Relaxed structures: P4/nmm BaHI(001) on R-3m AgInO2(01-12)

2 cells of BaHI(001) on 2 of AgInO2(01-12), with [1-10] along [2-1-10]; the film is strained by −1.3% and −1.8% in the plane and +2.2% along its normal. The learned potential PET-MAD placed the film on the substrate, for up to three pairs of terminations. DFT then relaxed up to 6 Å on each side of the interface, with the rest of the substrate held and the rest of the film rigid, and the same atoms of each slab alone.

The interface (18 Ag, 12 Ba, 12 H, 12 I, 18 In and 36 O atoms), relaxed in r2SCAN+rVV10:
108
Lattice="6.5509 0 0 0 6.5816 0 0 0 60.48" pbc="T T F"
O 3.275 2.051 6.973
O 6.55 2.051 6.973
In 1.637 3.17 7.612
In 4.913 3.17 7.612
Ag 0.001 0.081 7.665
Ag 3.276 0.081 7.665
O 0 4.594 8.074
O 3.275 4.594 8.074
O 1.638 2.88 9.743
O 4.913 2.88 9.743
In 0 4.196 10.246
In 3.276 4.196 10.246
Ag 1.64 0.893 10.33
Ag 4.916 0.893 10.33
O 1.638 5.473 10.861
O 4.913 5.473 10.861
O 0 3.678 12.375
O 3.276 3.678 12.375
Ag 0 1.691 12.97
Ag 3.276 1.691 12.97
In 1.638 4.982 12.97
In 4.913 4.982 12.97
O 0 6.286 13.567
O 3.276 6.286 13.567
O 1.638 4.493 15.092
O 4.913 4.493 15.092
Ag 1.638 2.506 15.688
Ag 4.913 2.506 15.688
In 0 5.797 15.688
In 3.276 5.797 15.688
O 1.638 0.519 16.284
O 4.913 0.519 16.284
O 0 5.309 17.808
O 3.276 5.309 17.808
In 1.638 0.031 18.405
In 4.913 0.031 18.405
Ag 0 3.321 18.405
Ag 3.276 3.321 18.405
O 0 1.334 19.001
O 3.276 1.334 19.001
O 1.638 6.123 20.526
O 4.913 6.123 20.526
In 0 0.846 21.122
In 3.276 0.846 21.122
Ag 1.638 4.136 21.122
Ag 4.913 4.136 21.122
O 1.638 2.15 21.718
O 4.913 2.15 21.718
O 0 0.357 23.243
O 3.276 0.357 23.243
In 1.638 1.661 23.839
In 4.913 1.661 23.839
Ag 0 4.952 23.839
Ag 3.276 4.952 23.839
O 0 2.964 24.435
O 3.276 2.964 24.435
O 1.636 1.178 25.955
O 4.912 1.164 25.96
Ag 4.912 5.747 26.516
Ag 1.636 5.762 26.479
In 3.276 2.457 26.556
In 6.547 2.458 26.558
O 1.636 3.78 27.066
O 4.91 3.757 27.107
O 0.024 2.032 28.722
O 3.245 2.033 28.72
Ag 0.005 6.552 29.134
Ag 3.263 6.552 29.137
In 4.909 3.39 29.236
In 1.635 3.482 29.176
O 3.29 4.582 29.833
O 6.528 4.581 29.824
I 4.865 2.113 32.156
I 1.587 5.522 32.529
Ba 4.86 5.438 33.605
Ba 1.585 2.186 33.746
H 3.276 0.567 35.033
H 6.444 0.566 35.033
H 3.269 3.787 35.03
H 6.451 3.787 35.03
Ba 1.584 5.473 36.322
Ba 4.86 2.171 36.45
I 1.584 2.175 37.717
I 4.859 5.466 37.717
I 4.859 2.176 40.183
I 1.583 5.467 40.183
Ba 1.583 2.176 41.522
Ba 4.858 5.467 41.522
H 3.222 0.532 42.888
H 6.495 0.533 42.885
H 3.219 3.824 42.885
H 6.498 3.822 42.888
Ba 4.859 2.177 44.252
Ba 1.583 5.468 44.252
I 1.584 2.175 45.59
I 4.859 5.466 45.59
I 4.859 2.176 48.056
I 1.583 5.467 48.056
Ba 1.579 2.178 49.361
Ba 4.855 5.469 49.361
H 3.218 0.53 50.723
H 6.495 0.535 50.72
H 3.22 3.825 50.72
H 6.494 3.821 50.723
Ba 4.86 2.18 52.058
Ba 1.584 5.471 52.058
I 1.586 2.178 53.515
I 4.862 5.468 53.515

The strained slab of P4/nmm BaHI(001) alone (12 Ba, 12 H and 12 I atoms), relaxed in r2SCAN+rVV10:
36
Lattice="6.5509 0 0 0 6.5816 0 0 0 34.56" pbc="T T F"
I 4.852 2.162 6.664
I 1.577 5.453 6.664
Ba 1.576 2.163 8.085
Ba 4.852 5.453 8.084
H 3.212 0.516 9.436
H 6.49 0.516 9.436
H 3.214 3.807 9.436
H 6.489 3.807 9.436
Ba 4.852 2.161 10.786
Ba 1.576 5.452 10.787
I 1.577 2.16 12.112
I 4.852 5.451 12.112
I 4.852 2.16 14.578
I 1.576 5.451 14.578
Ba 1.576 2.16 15.917
Ba 4.851 5.451 15.917
H 3.215 0.516 17.283
H 6.488 0.517 17.28
H 3.212 3.808 17.28
H 6.491 3.807 17.283
Ba 4.851 2.162 18.647
Ba 1.576 5.453 18.647
I 1.577 2.16 19.985
I 4.852 5.451 19.985
I 4.852 2.16 22.451
I 1.576 5.451 22.451
Ba 1.572 2.162 23.756
Ba 4.848 5.453 23.756
H 3.211 0.515 25.118
H 6.488 0.519 25.115
H 3.213 3.81 25.115
H 6.486 3.805 25.118
Ba 4.853 2.165 26.453
Ba 1.577 5.456 26.453
I 1.579 2.162 27.91
I 4.855 5.453 27.91
